Relaxed surfaces of La3CdMg2Ag3 (Amm2)

Miller indices refer to the conventional cell with roughly a = 4.3 Å, b = 13.7 Å, c = 7.9 Å. A slab's termination, or an adsorbate's site, needn't be the most stable one. Unless it was free, the lattice is the bulk crystal's, which may come from another functional.

A (131) slab (12 Ag, 4 Cd, 12 La and 8 Mg atoms), relaxed in r2SCAN with the first 18 atoms held:
36
Lattice="9.0085 0 0 1.3945 8.915 0 0 0 25.9464" pbc="T T F"
Mg 1.883 8.368 10.738
Ag 7.613 1.564 10.85
La 4.172 5.755 11.334
Mg 4.972 2.266 11.596
Cd 7.438 4.396 11.582
La 1.493 2.66 11.999
La 7.561 7.784 12.064
Ag 4.522 8.819 12.247
Ag 1.105 5.839 12.289
Mg 7.414 1.884 13.657
Ag 5.53 3.995 13.769
La 2.089 8.186 14.253
Mg 2.889 4.697 14.515
Cd 5.355 6.827 14.5
La 8.418 5.091 14.918
La 4.084 1.299 14.982
Ag 1.044 2.334 15.165
Ag 8.03 8.27 15.208
Mg 3.913 6.028 7.993
Ag 2.09 8.113 8.051
La 6.257 3.412 8.598
Cd 0.497 2.027 8.704
Mg 8.422 8.766 8.67
La 3.539 0.376 9.133
La 9.564 5.391 9.167
Ag 6.554 6.502 9.241
Ag 3.162 3.497 9.304
Mg 5.334 4.277 16.629
Ag 3.411 6.417 16.691
La 7.608 1.716 17.019
Cd 1.82 0.297 17.362
Mg 9.855 7.13 17.44
La 6.219 7.426 17.694
La 2.092 3.722 17.764
Ag 8.031 4.829 17.916
Ag 4.495 1.702 17.95

A (131) slab (24 Ag, 8 Cd, 24 La and 16 Mg atoms), relaxed in r2SCAN with the first 30 atoms held:
72
Lattice="9.0234 0 0 -2.7844 17.8005 0 0 0 27.3139" pbc="T T F"
Cd 4.101 2.231 11.582
Mg 1.615 4.338 11.596
Cd 2.709 11.131 11.582
Mg 0.223 13.238 11.596
La 1.466 7.837 11.999
La 0.074 16.737 11.999
La 7.467 2.633 12.064
La 6.074 11.533 12.064
Ag 8.019 5.796 12.247
Ag 6.627 14.696 12.247
Ag 4.547 8.711 12.289
Ag 3.155 17.611 12.289
Mg 1.615 1.867 13.657
Mg 0.223 10.767 13.657
Ag 3.409 4.055 13.769
Ag 2.017 12.955 13.769
La 7.018 8.101 14.253
La 5.626 17.001 14.253
Cd 6.181 4.665 14.5
Mg 3.695 6.772 14.515
Cd 4.788 13.565 14.5
Mg 2.302 15.672 14.515
La 4.938 1.37 14.918
La 3.546 10.27 14.918
La 0.523 5.066 14.982
La -0.869 13.967 14.982
Ag 8.019 2.245 15.208
Ag 1.076 8.229 15.165
Ag 6.627 11.145 15.208
Ag -0.317 17.13 15.165
Mg 5.144 5.909 8.01
Ag 6.911 8.035 8.144
Ag 5.395 16.889 8.231
La 2.897 3.205 8.614
La 1.588 12.199 8.587
Mg 8.524 1.852 8.684
Cd 0.651 8.756 8.722
Mg 7.231 10.786 8.67
Cd -0.82 17.619 8.69
La 5.308 0.254 9.2
Ag 6.015 3.381 9.245
La -0.496 5.433 9.153
La 3.996 9.135 9.181
La -1.936 14.302 9.154
Ag 2.531 6.282 9.32
Ag 4.67 12.192 9.352
Ag 0.999 15.203 9.429
Mg 7.166 8.353 10.832
Ag 1.315 1.635 10.9
Ag -0.057 10.551 10.891
Mg 5.767 17.26 10.864
La 3.539 14.562 11.297
La 4.928 5.641 11.373
Mg 3.652 4.278 16.648
Mg 2.253 13.18 16.629
Ag 5.475 6.504 16.672
Ag 4.078 15.411 16.684
La 1.47 1.638 17.012
La 0.066 10.531 17.046
Mg 7.167 0.237 17.443
Cd -0.72 7.17 17.373
Mg 5.753 9.259 17.367
Cd -2.209 16.042 17.363
La 6.911 3.825 17.724
La 5.502 12.814 17.7
La 2.634 7.406 17.827
La 1.214 16.292 17.771
Ag 4.604 1.678 17.914
Ag 3.206 10.615 17.919
Ag -0.416 13.615 17.947
Ag 0.976 4.711 17.957
Mg 6.181 7.006 19.282

A (001) slab (9 Ag, 3 Cd, 9 La and 6 Mg atoms), relaxed in r2SCAN with the first 9 atoms held:
27
Lattice="4.3319 0 0 0 13.6708 0 0 0 26.3894" pbc="T T F"
Cd 2.166 6.835 11.778
La 0 4.038 12.008
La 0 9.633 12.008
La 0 0 13.084
Ag 2.166 2.312 13.639
Ag 2.166 11.359 13.639
Ag 0 6.835 13.751
Mg 2.166 5.227 14.612
Mg 2.166 8.444 14.612
Cd 2.166 0 8.007
La 0 2.655 8.151
La 0 11.016 8.151
La 0 6.835 9.231
Ag 2.166 4.471 9.616
Ag 2.166 9.2 9.616
Ag 0 0 9.947
Mg 2.166 1.651 10.692
Mg 2.166 12.02 10.692
Cd 2.166 0 15.675
La 0 2.798 15.936
La 0 10.873 15.936
La 0 6.835 17.021
Ag 2.166 4.429 17.505
Ag 2.166 9.242 17.505
Ag 0 0 17.663
Mg 2.166 1.641 18.45
Mg 2.166 12.03 18.45

A (102) slab (12 Ag, 4 Cd, 12 La and 8 Mg atoms), relaxed in r2SCAN with the first 18 atoms held:
36
Lattice="9.0085 0 0 1.3646 8.9045 0 0 0 25.9533" pbc="T T F"
Ag 2.373 4.181 10.742
Ag 5.881 7.192 10.742
La 4.068 1.46 10.999
La 8.314 5.104 10.999
Mg 0.588 1.785 11.46
Mg 8.52 8.593 11.46
La 2.842 7.184 11.793
Ag 6.957 2.39 12.285
Cd 5.048 4.614 12.289
Ag 2.433 0.714 13.664
Ag 9.298 6.607 13.664
La 1.985 3.887 13.921
La 6.231 7.531 13.921
Mg 5.072 2.115 14.382
Mg 7.514 4.211 14.382
La 8.402 0.706 14.715
Ag 4.873 4.817 15.207
Cd 2.965 7.04 15.211
Ag 4.384 1.678 7.99
Ag 8.051 4.825 7.99
La 1.272 2.612 8.205
La 7.598 8.043 8.205
Mg 1.606 6.174 8.566
Mg 4.027 8.252 8.566
La 4.966 4.71 9.034
Cd 7.138 2.179 9.293
Ag 1.42 8.84 9.349
Ag 5.848 0.064 16.65
Ag 9.424 3.133 16.65
La 2.825 1.015 16.792
La 8.942 6.266 16.792
Mg 2.999 4.545 17.312
Mg 5.426 6.628 17.312
La 6.387 3.054 17.454
Cd 8.573 0.508 17.933
Ag 2.76 7.279 18.033

A (031) slab (9 Ag, 3 Cd, 9 La and 6 Mg atoms), relaxed in r2SCAN with the first 9 atoms held:
27
Lattice="4.3319 0 0 0 13.7004 0 0 0 26.3466" pbc="T T F"
Cd 2.166 5.211 11.769
Mg 2.166 8.47 11.789
Ag 2.166 2.241 12.727
Ag 2.166 11.408 12.669
Ag 0 6.922 12.754
La 0 13.667 13.409
La 0 4.015 14.309
La 0 9.774 14.396
Mg 2.166 6.865 14.577
Mg 2.166 1.644 7.943
Cd 2.166 12.001 8.103
Ag 2.166 4.413 8.762
Ag 0 0.076 8.859
Ag 2.166 9.155 8.875
La 0 6.767 9.453
La 0 10.817 10.424
La 0 2.936 10.462
Mg 2.166 0.042 10.708
Mg 2.166 1.67 15.711
Cd 2.166 12.049 15.704
Ag 0 0.089 16.603
Ag 2.166 4.55 16.679
Ag 2.166 9.14 16.718
La 0 6.849 17.227
La 0 10.938 18.127
La 0 2.864 18.203
Mg 2.166 0.028 18.383

A (100) slab (9 Ag, 3 Cd, 9 La and 6 Mg atoms), relaxed in r2SCAN with the first 9 atoms held:
27
Lattice="7.8985 0 0 3.9322 6.8502 0 0 0 26.4699" pbc="T T F"
Mg 1.859 0 12.152
Cd 6.945 1.646 12.152
Ag 3.894 2.302 12.152
Ag 7.895 4.619 12.152
Mg 3.007 5.238 12.152
La 4.64 0.045 14.318
La 9.482 2.849 14.318
La 5.617 3.941 14.318
Ag 3.968 6.789 14.318
Mg 1.995 0.015 7.814
Mg 10.825 5.127 7.814
Cd 6.893 1.737 7.901
Ag 3.914 2.295 7.872
Ag 7.892 4.598 7.872
Ag 3.984 6.76 9.903
La 4.678 0.029 10.017
La 9.477 2.807 10.017
La 5.585 3.996 10.025
Mg 3.018 5.225 16.435
Mg 5.797 6.834 16.435
Cd 6.945 1.647 16.483
Ag 3.895 2.295 16.503
Ag 7.901 4.615 16.503
La 4.689 0.02 18.459
La 9.479 2.793 18.459
La 5.59 3.986 18.489
Ag 3.986 6.757 18.591

A (140) slab (12 Ag, 4 Cd, 12 La and 8 Mg atoms), relaxed in r2SCAN with the first 15 atoms held:
36
Lattice="7.9156 0 0 3.9578 11.0356 0 0 0 25.5179" pbc="T T F"
La 6.244 1.733 11.358
Ag 7.875 4.502 11.371
Ag 4.029 7.635 11.845
La 7.32 7.635 11.845
Mg 4.889 10.332 11.766
Mg 4.889 4.938 11.923
La 2.286 2.501 12.332
Ag 7.875 10.767 12.318
Cd 9.971 5.934 13.186
La 10.202 9.368 14.041
Ag 7.875 1.101 14.055
Mg 4.889 6.931 14.449
Ag 4.029 4.234 14.528
La 7.32 4.234 14.528
Mg 4.889 1.537 14.606
Cd 6.107 1.769 8.133
La 6.142 5.061 8.868
Ag 7.775 7.85 8.854
Mg 0.978 2.676 9.042
Ag 0.075 0.006 9.206
Mg 4.865 8.361 9.239
La 7.32 10.986 9.206
Ag 3.824 3.078 9.582
La 2.302 5.874 9.751
Cd 9.978 9.329 10.415
Ag 7.887 7.344 15.046
La 6.227 10.092 14.998
Cd 2.08 2.547 15.941
La 2.299 5.944 16.655
Ag 3.811 8.75 16.691
Ag 4.029 0.76 17.096
La 7.385 0.857 17.137
Mg 4.881 3.475 17.132
Mg 8.895 9.195 17.273
Ag 7.75 4.011 17.517
La 6.114 6.811 17.501

A (122) slab (12 Ag, 4 Cd, 12 La and 8 Mg atoms), relaxed in r2SCAN with the first 15 atoms held:
36
Lattice="7.8985 0 0 -3.9322 11.0448 0 0 0 25.5059" pbc="T T F"
Mg -0.926 2.699 10.89
La 0.708 11.017 10.934
Ag 0.036 0.038 11.017
Cd 3.013 8.325 11.021
Ag 3.963 3.083 11.376
La 5.55 5.88 11.421
Mg -2.073 9.346 12.312
Ag -0.038 4.52 13.193
La 1.685 1.804 13.251
La 0.708 7.619 13.621
Mg 3.041 10.346 13.577
Cd 3.013 4.927 13.708
Ag 4.002 7.685 13.704
La 5.55 2.482 14.108
Ag 0.031 10.73 14.063
Ag 3.978 0.23 7.997
La 1.836 8.546 8.046
Mg -0.92 6.079 8.245
La 4.616 3.339 8.316
Cd 6.947 0.694 8.361
Ag 0.011 3.475 8.415
Ag 4.099 6.448 8.716
La -2.386 9.296 8.785
Mg 1.844 1.663 9.545
Ag -0.047 7.943 10.447
La 1.703 5.222 10.549
Mg -2.055 5.965 15.108
La -2.29 9.547 15.863
Ag 0.006 1.218 15.995
La 0.786 4.236 16.253
Ag 3.984 4.277 16.324
Mg 3.056 6.943 16.259
Cd 3.012 1.552 16.384
Ag 0.114 7.371 16.596
La 1.66 10.216 16.586
Mg 5.712 2.556 17.466

A (013) slab (15 Ag, 5 Cd, 15 La and 10 Mg atoms), relaxed in r2SCAN with the first 14 atoms held:
45
Lattice="4.3319 0 0 0 20.8846 0 0 0 27.6265" pbc="T T F"
Mg 2.166 6.058 11.56
La 0 11.859 11.82
Ag 2.166 19.357 12.034
Ag 0 14.937 13.001
La 0 3.93 13.351
Mg 2.166 16.679 13.541
La 0 8.099 13.642
Cd 2.166 1.14 13.654
Ag 2.166 10.474 13.749
Mg 2.166 13.52 14.151
La 0 19.321 14.411
Ag 2.166 5.934 14.625
Ag 0 1.514 15.592
La 0 11.392 15.941
Ag 0 0.073 8.079
La 0 9.833 8.249
Mg 2.166 1.739 8.445
Cd 2.166 7.227 8.625
La 0 14.05 8.611
Ag 2.166 16.488 8.696
Mg 2.166 19.377 8.882
La 0 4.609 9.179
Ag 2.166 11.857 9.371
Ag 0 7.548 10.527
La 0 17.307 10.774
Ag 2.166 3.131 11.042
Mg 2.166 9.287 10.97
La 0 0.694 11.052
Cd 2.166 14.515 11.077
Mg 2.166 3.229 16.163
Cd 2.166 8.607 16.235
La 0 15.583 16.193
Ag 2.166 18.012 16.371
Mg 2.166 0.121 16.763
La 0 5.888 16.974
Ag 2.166 13.393 17.262
Ag 0 8.999 18.196
La 0 18.816 18.557
Mg 2.166 10.708 18.706
Cd 2.166 16.086 18.748
La 0 2.2 18.8
Ag 2.166 4.632 18.848
Mg 2.166 7.515 19.235
La 0 13.55 19.458
Ag 2.166 0.036 19.644
